Relaxed structures from a DFT study of Au on Cu's site at the 1/2⟨110⟩ 60° dislocation in Cu (Fm-3m)

They can include metastable forms and reference structures, such as a clean host or a free molecule. Learned potentials proposed many of the starting structures, and made any amorphous part.

The defect in the dipole's cell (AuCu629), relaxed in PBEsol with the first 420 atoms held:
630
Lattice="38.3183 0 -0.6299 1.134 24.7042 0.6525 0 0 7.559" pbc="T T T"
Cu 37.302 9.267 -0.253
Cu 34.447 11.239 -0.177
Cu 31.819 0.883 -0.057
Cu 28.772 2.868 -0.083
Cu 25.798 4.902 -0.086
Cu 21.376 4.965 -0.121
Cu 16.905 5.121 -0.135
Cu 22.924 6.986 -0.073
Cu 27.272 6.958 -0.053
Cu 31.613 7.018 -0.056
Cu 18.603 7.118 -0.092
Cu 35.933 7.139 -0.117
Cu 33.022 9.123 -0.106
Cu 30.176 11.139 -0.064
Cu 31.607 13.244 -0.091
Cu 36.321 1.027 0.007
Cu 33.232 2.956 -0.027
Cu 37.722 3.107 0.033
Cu 30.205 4.933 -0.049
Cu 34.618 5.036 -0.019
Cu 24.434 9.028 -0.037
Cu 28.729 9.04 -0.048
Cu 20.152 9.137 -0.045
Cu 1.882 7.311 0.271
Cu 33.239 19.514 0.436
Cu 31.522 23.528 0.525
Cu 34.638 21.572 0.59
Cu 36.044 23.65 0.636
Cu 2.519 1.179 0.718
Cu 0.779 5.183 0.729
Cu 37.773 19.651 0.664
Cu 39.147 21.733 0.676
Cu 3.948 3.23 0.837
Cu 36.519 17.538 0.844
Cu 7.054 1.239 0.867
Cu 38.01 13.446 0.908
Cu 11.574 1.232 0.953
Cu 8.514 3.272 1.002
Cu 5.376 5.264 1.049
Cu 36.582 11.314 0.997
Cu 35.155 15.408 1.004
Cu 13.071 3.241 1.051
Cu 19.151 5.034 1.129
Cu 14.624 5.216 1.125
Cu 9.965 5.306 1.124
Cu 38.073 7.225 1.056
Cu 35.164 9.186 1.094
Cu 33.741 13.292 1.095
Cu 29.57 0.842 1.157
Cu 34.068 0.947 1.237
Cu 31.001 2.902 1.207
Cu 23.59 4.921 1.154
Cu 28.002 4.907 1.194
Cu 32.408 4.977 1.225
Cu 20.756 7.04 1.176
Cu 25.098 6.959 1.198
Cu 29.444 6.98 1.209
Cu 33.777 7.071 1.185
Cu 16.478 7.215 1.163
Cu 8.213 7.37 1.197
Cu 12.332 7.409 1.169
Cu 26.582 9.021 1.222
Cu 22.288 9.067 1.22
Cu 30.876 9.075 1.191
Cu 18.027 9.23 1.212
Cu 13.807 9.441 1.219
Cu 9.595 9.493 1.25
Cu 28.043 11.108 1.226
Cu 32.311 11.181 1.15
Cu 32.265 17.403 1.168
Cu 35.471 3.026 1.258
Cu 36.843 5.107 1.274
Cu 5.38 9.435 1.33
Cu 6.79 11.538 1.327
Cu 15.279 11.455 1.26
Cu 11.032 11.574 1.276
Cu 8.23 13.638 1.325
Cu 12.496 13.624 1.302
Cu 9.696 15.72 1.333
Cu 6.839 17.767 1.347
Cu 3.883 19.775 1.335
Cu 2.234 23.81 1.326
Cu 4.005 7.338 1.35
Cu 2.533 11.462 1.442
Cu 3.964 13.57 1.393
Cu 1.111 15.571 1.445
Cu 5.401 15.675 1.358
Cu 2.503 17.683 1.365
Cu 11.186 17.778 1.36
Cu 8.288 19.837 1.367
Cu 5.296 21.849 1.355
Cu 9.753 21.882 1.421
Cu 6.732 23.905 1.412
Cu 1.119 9.351 1.524
Cu 11.227 23.913 1.505
Cu 32.362 21.517 1.75
Cu 0.26 1.11 1.93
Cu 35.528 19.575 1.856
Cu 36.899 21.653 1.904
Cu 33.785 23.576 1.852
Cu 38.3 23.733 1.927
Cu 1.669 3.186 1.986
Cu 38.663 17.619 2.031
Cu 4.785 1.219 2.052
Cu 9.318 1.248 2.18
Cu 6.231 3.251 2.2
Cu 3.078 5.236 2.17
Cu 38.716 11.397 2.162
Cu 37.29 15.494 2.156
Cu 34.39 17.446 2.242
Cu 10.794 3.279 2.294
Cu 37.302 9.267 2.267
Cu 34.447 11.239 2.343
Cu 35.876 13.363 2.262
Cu 28.772 2.868 2.437
Cu 25.798 4.902 2.434
Cu 21.376 4.965 2.399
Cu 16.905 5.121 2.384
Cu 7.662 5.286 2.365
Cu 12.299 5.29 2.387
Cu 22.924 6.986 2.447
Cu 18.603 7.118 2.427
Cu 35.933 7.139 2.403
Cu 14.389 7.326 2.424
Cu 10.282 7.41 2.438
Cu 33.022 9.123 2.414
Cu 31.607 13.244 2.429
Cu 33.018 15.344 2.383
Cu 31.819 0.883 2.463
Cu 36.321 1.027 2.526
Cu 33.232 2.956 2.492
Cu 30.205 4.933 2.47
Cu 34.618 5.036 2.501
Cu 27.272 6.958 2.466
Cu 31.613 7.018 2.463
Cu 6.117 7.343 2.503
Cu 24.434 9.028 2.483
Cu 28.729 9.04 2.472
Cu 20.152 9.137 2.475
Cu 15.915 9.339 2.473
Cu 7.49 9.461 2.54
Cu 11.7 9.499 2.49
Cu 30.176 11.139 2.456
Cu 13.156 11.537 2.525
Cu 37.722 3.107 2.552
Cu 4.665 11.505 2.634
Cu 8.911 11.566 2.556
Cu 6.098 13.609 2.611
Cu 10.362 13.648 2.569
Cu 7.548 15.706 2.6
Cu 11.843 15.705 2.593
Cu 4.669 17.732 2.61
Cu 9.011 17.784 2.611
Cu 1.675 19.72 2.579
Cu 6.086 19.815 2.609
Cu 10.493 19.836 2.647
Cu 3.066 21.799 2.589
Cu 7.524 21.876 2.647
Cu 4.482 23.87 2.623
Cu 3.256 9.406 2.669
Cu 1.828 13.517 2.715
Cu 3.254 15.63 2.651
Cu 8.982 23.918 2.724
Cu 1.882 7.311 2.79
Cu 33.239 19.514 2.956
Cu 31.522 23.528 3.045
Cu 34.638 21.572 3.11
Cu 2.519 1.179 3.238
Cu 0.779 5.183 3.249
Cu 37.773 19.651 3.183
Cu 39.147 21.733 3.195
Cu 36.044 23.65 3.156
Cu 7.054 1.239 3.387
Cu 3.948 3.23 3.357
Cu 38.01 13.446 3.427
Cu 36.519 17.538 3.364
Cu 11.574 1.232 3.472
Cu 8.514 3.272 3.521
Cu 36.582 11.314 3.517
Cu 35.155 15.408 3.524
Cu 13.071 3.241 3.571
Cu 19.151 5.034 3.649
Cu 14.624 5.216 3.644
Cu 5.376 5.264 3.569
Cu 9.965 5.306 3.644
Cu 38.073 7.225 3.576
Cu 35.164 9.186 3.614
Cu 33.741 13.292 3.615
Cu 29.57 0.842 3.676
Cu 31.001 2.902 3.727
Cu 23.59 4.921 3.674
Cu 28.002 4.907 3.713
Cu 32.408 4.977 3.744
Cu 20.756 7.04 3.696
Cu 25.098 6.959 3.718
Cu 29.444 6.98 3.729
Cu 33.777 7.071 3.705
Cu 16.478 7.215 3.683
Cu 8.213 7.37 3.717
Cu 12.332 7.409 3.689
Cu 26.582 9.021 3.741
Cu 22.288 9.067 3.739
Cu 30.876 9.075 3.711
Cu 18.027 9.23 3.732
Cu 13.807 9.441 3.739
Cu 28.043 11.108 3.746
Cu 32.311 11.181 3.669
Cu 32.265 17.403 3.688
Cu 34.068 0.947 3.757
Cu 35.471 3.026 3.777
Cu 36.843 5.107 3.793
Cu 5.38 9.435 3.849
Cu 9.595 9.493 3.769
Cu 6.79 11.538 3.847
Cu 15.279 11.455 3.779
Cu 11.032 11.574 3.796
Cu 8.23 13.638 3.844
Cu 12.496 13.624 3.822
Cu 2.234 23.81 3.846
Cu 4.005 7.338 3.87
Cu 3.964 13.57 3.913
Cu 5.401 15.675 3.878
Cu 9.696 15.72 3.853
Cu 2.503 17.683 3.885
Cu 6.839 17.767 3.866
Cu 11.186 17.778 3.88
Cu 3.883 19.775 3.854
Cu 8.288 19.837 3.887
Cu 5.296 21.849 3.875
Cu 9.753 21.882 3.941
Cu 6.732 23.905 3.932
Cu 1.119 9.351 4.043
Cu 2.533 11.462 3.961
Cu 1.111 15.571 3.965
Cu 11.227 23.913 4.024
Cu 32.362 21.517 4.27
Cu 0.26 1.11 4.449
Cu 35.528 19.575 4.376
Cu 36.899 21.653 4.424
Cu 33.785 23.576 4.372
Cu 38.3 23.733 4.447
Cu 1.669 3.186 4.505
Cu 38.663 17.619 4.55
Cu 4.785 1.219 4.571
Cu 9.318 1.248 4.7
Cu 6.231 3.251 4.719
Cu 3.078 5.236 4.69
Cu 38.716 11.397 4.681
Cu 37.29 15.494 4.676
Cu 10.794 3.279 4.814
Cu 37.302 9.267 4.786
Cu 35.876 13.363 4.781
Cu 34.39 17.446 4.762
Cu 21.376 4.965 4.919
Cu 16.905 5.121 4.904
Cu 7.662 5.286 4.885
Cu 12.299 5.29 4.907
Cu 18.603 7.118 4.947
Cu 35.933 7.139 4.922
Cu 14.389 7.326 4.943
Cu 33.022 9.123 4.934
Cu 34.447 11.239 4.862
Cu 31.607 13.244 4.948
Cu 33.018 15.344 4.902
Cu 31.819 0.883 4.982
Cu 36.321 1.027 5.046
Cu 28.772 2.868 4.956
Cu 33.232 2.956 5.012
Cu 25.798 4.902 4.953
Cu 30.205 4.933 4.99
Cu 34.618 5.036 5.02
Cu 22.924 6.986 4.966
Cu 27.272 6.958 4.986
Cu 31.613 7.018 4.983
Cu 6.117 7.343 5.022
Cu 10.282 7.41 4.958
Cu 24.434 9.028 5.003
Cu 28.729 9.04 4.992
Cu 20.152 9.137 4.994
Cu 15.915 9.339 4.992
Cu 11.7 9.499 5.01
Cu 30.176 11.139 4.975
Cu 13.156 11.537 5.045
Cu 37.722 3.107 5.072
Cu 7.49 9.461 5.06
Cu 8.911 11.566 5.076
Cu 6.098 13.609 5.131
Cu 10.362 13.648 5.089
Cu 7.548 15.706 5.12
Cu 11.843 15.705 5.113
Cu 4.669 17.732 5.129
Cu 9.011 17.784 5.13
Cu 1.675 19.72 5.099
Cu 6.086 19.815 5.129
Cu 3.066 21.799 5.109
Cu 4.482 23.87 5.142
Cu 3.256 9.406 5.188
Cu 4.665 11.505 5.153
Cu 1.828 13.517 5.234
Cu 3.254 15.63 5.17
Cu 10.493 19.836 5.167
Cu 7.524 21.876 5.167
Cu 8.982 23.918 5.244
Cu 1.882 7.311 5.31
Cu 33.239 19.514 5.476
Cu 34.638 21.571 5.63
Cu 31.522 23.528 5.564
Cu 37.773 19.651 5.703
Cu 39.147 21.733 5.715
Cu 36.044 23.65 5.675
Cu 2.519 1.179 5.758
Cu 0.779 5.183 5.768
Cu 7.054 1.239 5.907
Cu 3.948 3.23 5.877
Cu 38.01 13.446 5.947
Cu 36.519 17.538 5.883
Cu 11.574 1.232 5.992
Cu 8.514 3.272 6.041
Cu 36.582 11.314 6.036
Cu 35.155 15.408 6.043
Cu 13.071 3.241 6.09
Cu 5.376 5.264 6.088
Cu 38.073 7.225 6.096
Cu 35.164 9.186 6.133
Cu 33.741 13.292 6.134
Cu 29.57 0.842 6.196
Cu 31.001 2.902 6.247
Cu 23.59 4.921 6.194
Cu 28.002 4.907 6.233
Cu 19.151 5.034 6.168
Cu 14.624 5.216 6.164
Cu 9.965 5.306 6.164
Cu 20.756 7.04 6.215
Cu 25.098 6.959 6.237
Cu 29.444 6.98 6.249
Cu 33.777 7.071 6.224
Cu 16.478 7.215 6.202
Cu 8.213 7.37 6.236
Cu 12.332 7.409 6.209
Cu 30.876 9.075 6.231
Cu 32.311 11.181 6.189
Cu 32.265 17.403 6.207
Cu 34.068 0.947 6.277
Cu 35.471 3.026 6.297
Cu 32.408 4.977 6.264
Cu 36.843 5.107 6.313
Cu 26.582 9.021 6.261
Cu 22.288 9.067 6.259
Cu 18.027 9.23 6.251
Cu 13.807 9.441 6.258
Cu 9.595 9.493 6.289
Cu 28.043 11.108 6.265
Cu 15.279 11.455 6.299
Cu 11.032 11.574 6.316
Cu 12.496 13.624 6.342
Cu 4.005 7.338 6.389
Cu 5.38 9.435 6.369
Cu 6.79 11.538 6.367
Cu 3.964 13.57 6.433
Cu 8.23 13.638 6.364
Cu 5.401 15.675 6.397
Cu 9.696 15.72 6.373
Cu 2.503 17.683 6.404
Cu 6.839 17.767 6.386
Cu 11.186 17.778 6.4
Cu 3.883 19.775 6.374
Cu 8.288 19.837 6.406
Cu 5.296 21.849 6.395
Cu 2.234 23.81 6.365
Cu 2.533 11.462 6.481
Cu 1.111 15.571 6.484
Cu 9.753 21.882 6.461
Cu 6.732 23.905 6.452
Cu 11.227 23.913 6.544
Cu 1.119 9.351 6.563
Cu 32.362 21.517 6.789
Cu 35.528 19.575 6.895
Cu 36.899 21.653 6.944
Cu 33.785 23.576 6.892
Cu 0.26 1.11 6.969
Cu 1.669 3.186 7.025
Cu 38.3 23.733 6.966
Cu 4.785 1.219 7.091
Cu 38.663 17.619 7.07
Cu 9.318 1.248 7.22
Cu 6.231 3.251 7.239
Cu 3.078 5.236 7.209
Cu 38.716 11.397 7.201
Cu 37.29 15.494 7.196
Cu 10.794 3.279 7.334
Cu 35.876 13.363 7.301
Cu 34.39 17.446 7.281
Cu 7.662 5.286 7.405
Cu 12.299 5.29 7.426
Cu 33.018 15.344 7.422
Cu 6.117 7.343 7.542
Cu 14.389 7.326 7.463
Cu 10.282 7.41 7.478
Cu 15.915 9.339 7.512
Cu 11.7 9.499 7.53
Cu 7.49 9.461 7.58
Cu 13.156 11.537 7.565
Cu 8.911 11.566 7.595
Cu 10.362 13.648 7.61
Cu 7.548 15.706 7.64
Cu 11.843 15.705 7.633
Cu 4.669 17.732 7.649
Cu 1.675 19.72 7.619
Cu 6.086 19.815 7.648
Cu 3.066 21.799 7.628
Cu 3.256 9.406 7.708
Cu 4.665 11.505 7.673
Cu 6.098 13.609 7.651
Cu 3.254 15.63 7.69
Cu 9.011 17.784 7.651
Cu 10.493 19.836 7.686
Cu 7.524 21.876 7.688
Cu 4.482 23.87 7.662
Cu 1.828 13.517 7.754
Cu 8.982 23.918 7.763
Cu 18.337 0.997 -0.262
Cu 27.324 0.829 -0.153
Cu 22.835 0.855 -0.226
Cu 19.851 2.971 -0.182
Cu 24.318 2.871 -0.145
Cu 25.913 11.092 -0.016
Cu 21.646 11.153 -0.004
Cu 23.119 13.174 0.029
Cu 27.36 13.183 -0.007
Cu 28.777 15.287 0.005
Cu 30.151 17.398 0.034
Cu 24.565 15.242 0.06
Cu 20.341 15.343 0.082
Cu 25.964 17.351 0.111
Cu 21.851 17.288 0.156
Cu 24.132 19.45 0.179
Cu 28.669 19.461 0.203
Cu 25.552 21.482 0.278
Cu 20.95 21.593 0.266
Cu 22.482 23.554 0.334
Cu 30.088 21.496 0.382
Cu 27.003 23.506 0.393
Cu 20.589 0.907 1.015
Cu 16.081 1.093 0.985
Cu 25.074 0.825 1.063
Cu 22.087 2.906 1.093
Cu 26.544 2.859 1.144
Cu 17.602 3.061 1.067
Cu 29.481 13.21 1.219
Cu 30.89 15.311 1.211
Cu 23.781 11.101 1.253
Cu 19.517 11.241 1.256
Cu 20.99 13.244 1.296
Cu 25.241 13.166 1.275
Cu 16.749 13.469 1.3
Cu 22.464 15.241 1.34
Cu 26.67 15.261 1.298
Cu 18.235 15.482 1.344
Cu 13.984 15.658 1.338
Cu 28.047 17.38 1.35
Cu 23.912 17.322 1.383
Cu 19.774 17.492 1.395
Cu 15.516 17.684 1.383
Cu 26.387 19.445 1.438
Cu 17.134 19.689 1.431
Cu 12.699 19.812 1.407
Cu 21.699 19.481 1.476
Cu 30.943 19.48 1.535
Cu 23.245 21.479 1.514
Cu 18.688 21.666 1.495
Cu 14.207 21.823 1.47
Cu 15.71 23.818 1.549
Cu 27.813 21.479 1.574
Cu 24.732 23.502 1.615
Cu 20.216 23.635 1.577
Cu 29.258 23.509 1.711
Cu 13.827 1.178 2.232
Cu 22.831 0.847 2.293
Cu 18.336 0.999 2.256
Cu 19.851 2.972 2.337
Cu 15.342 3.157 2.32
Cu 27.319 0.825 2.366
Cu 24.316 2.868 2.374
Cu 25.913 11.093 2.504
Cu 21.646 11.152 2.516
Cu 17.397 11.35 2.517
Cu 23.12 13.173 2.55
Cu 27.36 13.183 2.513
Cu 28.776 15.287 2.525
Cu 18.869 13.359 2.558
Cu 14.626 13.561 2.56
Cu 24.57 15.236 2.58
Cu 20.347 15.36 2.6
Cu 16.116 15.583 2.602
Cu 21.857 17.346 2.647
Cu 25.968 17.347 2.632
Cu 30.151 17.398 2.553
Cu 17.661 17.601 2.65
Cu 13.355 17.744 2.632
Cu 24.057 19.438 2.686
Cu 28.666 19.46 2.722
Cu 19.388 19.598 2.693
Cu 14.912 19.762 2.681
Cu 16.441 21.755 2.743
Cu 11.979 21.866 2.71
Cu 25.525 21.461 2.795
Cu 20.96 21.56 2.761
Cu 17.957 23.733 2.821
Cu 13.467 23.882 2.792
Cu 30.088 21.495 2.901
Cu 22.475 23.541 2.853
Cu 26.989 23.494 2.912
Cu 20.588 0.911 3.531
Cu 16.081 1.092 3.506
Cu 25.073 0.825 3.583
Cu 22.087 2.907 3.611
Cu 17.603 3.061 3.587
Cu 26.544 2.858 3.663
Cu 29.48 13.21 3.739
Cu 30.89 15.311 3.73
Cu 23.781 11.101 3.773
Cu 19.517 11.242 3.775
Cu 20.99 13.247 3.813
Cu 25.242 13.166 3.796
Cu 16.749 13.469 3.819
Cu 22.463 15.247 3.849
Cu 26.671 15.26 3.82
Cu 18.235 15.482 3.863
Cu 13.984 15.659 3.857
Cu 23.913 17.32 3.899
Cu 28.048 17.38 3.871
Cu 19.775 17.492 3.909
Cu 15.516 17.684 3.902
Cu 21.707 19.475 3.9
Cu 17.135 19.689 3.949
Cu 12.7 19.812 3.926
Cu 26.392 19.443 3.951
Cu 23.244 21.476 4.033
Cu 18.688 21.668 4.009
Cu 14.207 21.823 3.99
Cu 30.943 19.48 4.054
Cu 27.816 21.479 4.09
Cu 24.73 23.501 4.136
Cu 20.213 23.644 4.089
Cu 15.71 23.818 4.069
Cu 29.259 23.509 4.228
Cu 22.834 0.856 4.812
Cu 18.337 0.999 4.777
Cu 13.826 1.178 4.752
Cu 15.342 3.158 4.84
Cu 27.324 0.829 4.885
Cu 24.318 2.872 4.893
Cu 19.852 2.972 4.857
Cu 25.913 11.092 5.024
Cu 21.646 11.153 5.034
Cu 17.396 11.348 5.036
Cu 27.36 13.183 5.033
Cu 28.777 15.287 5.045
Cu 23.119 13.175 5.068
Cu 18.866 13.354 5.077
Cu 14.625 13.561 5.08
Cu 24.566 15.24 5.101
Cu 20.341 15.347 5.118
Cu 16.115 15.582 5.121
Cu 21.853 17.298 5.138
Cu 30.152 17.397 5.073
Cu 25.964 17.35 5.154
Cu 17.66 17.599 5.169
Cu 13.355 17.744 5.152
Cu 24.137 19.444 5.189
Cu 28.67 19.46 5.241
Cu 19.358 19.599 5.202
Cu 14.911 19.762 5.2
Cu 11.979 21.866 5.23
Cu 25.554 21.478 5.311
Cu 20.942 21.609 5.254
Cu 16.443 21.754 5.263
Cu 17.961 23.731 5.341
Cu 13.467 23.882 5.312
Cu 30.089 21.495 5.42
Cu 27.003 23.504 5.431
Cu 22.48 23.559 5.369
Cu 16.082 1.092 6.025
Cu 25.082 0.835 6.102
Cu 20.59 0.911 6.053
Cu 22.088 2.908 6.132
Cu 17.603 3.06 6.107
Cu 26.547 2.862 6.183
Cu 30.89 15.311 6.25
Cu 23.781 11.101 6.292
Cu 19.517 11.24 6.295
Cu 20.989 13.243 6.334
Cu 25.241 13.167 6.315
Cu 29.481 13.21 6.258
Cu 16.749 13.468 6.339
Cu 26.67 15.261 6.338
Cu 22.46 15.243 6.373
Cu 18.234 15.479 6.383
Cu 13.984 15.658 6.377
Cu 23.9 17.327 6.421
Cu 28.048 17.38 6.39
Cu 19.772 17.479 6.431
Cu 15.516 17.683 6.422
Cu 12.699 19.812 6.446
Cu 26.403 19.448 6.475
Au 21.747 19.491 6.467
Cu 17.131 19.689 6.469
Cu 18.69 21.668 6.532
Cu 14.208 21.823 6.51
Cu 30.943 19.48 6.575
Cu 23.311 21.541 6.555
Cu 27.821 21.484 6.612
Cu 20.217 23.641 6.614
Cu 15.711 23.818 6.589
Cu 24.754 23.526 6.655
Cu 29.262 23.511 6.749
Cu 13.826 1.178 7.271
Cu 15.342 3.158 7.359
Cu 17.396 11.348 7.556
Cu 18.866 13.353 7.597
Cu 14.625 13.561 7.6
Cu 16.115 15.582 7.641
Cu 17.66 17.6 7.689
Cu 13.355 17.744 7.671
Cu 19.356 19.598 7.745
Cu 14.91 19.761 7.72
Cu 11.979 21.866 7.749
Cu 16.443 21.754 7.783
Cu 13.467 23.882 7.831
Cu 17.96 23.731 7.861
